Relaxed surfaces of ZnCN2 (I-4m2)

Miller indices refer to the conventional cell with roughly a = 3.3 Å, c = 9.5 Å. A slab's termination, or an adsorbate's site, needn't be the most stable one. Unless it was free, the lattice is the bulk crystal's, which may come from another functional.

A (112) slab (7 C, 14 N and 7 Zn atoms), relaxed in r2SCAN:
28
Lattice="4.7397 0 0 0 5.1977 0 0 0 27.7106" pbc="T T F"
N 3.895 1.694 6.864
C 3.696 2.726 7.443
Zn 4.512 0.174 7.765
N 3.456 3.815 7.999
N 1.204 0.443 9.095
Zn 2.357 4.092 9.609
C 1.193 1.532 9.654
N 1.169 2.621 10.208
N 3.541 4.549 11.174
C 3.537 0.437 11.738
Zn 4.716 3.041 11.755
N 3.533 1.525 12.299
N 1.166 3.465 13.301
Zn 2.354 1.956 13.855
C 1.167 4.555 13.855
N 1.166 0.448 14.41
N 3.533 2.388 15.411
Zn 4.716 0.871 15.956
C 3.537 3.475 15.973
N 3.541 4.561 16.536
N 1.169 1.292 17.503
C 1.193 2.38 18.056
Zn 2.357 5.018 18.102
N 1.204 3.469 18.615
N 3.456 0.097 19.712
Zn 4.512 3.738 19.946
C 3.696 1.187 20.268
N 3.895 2.218 20.846
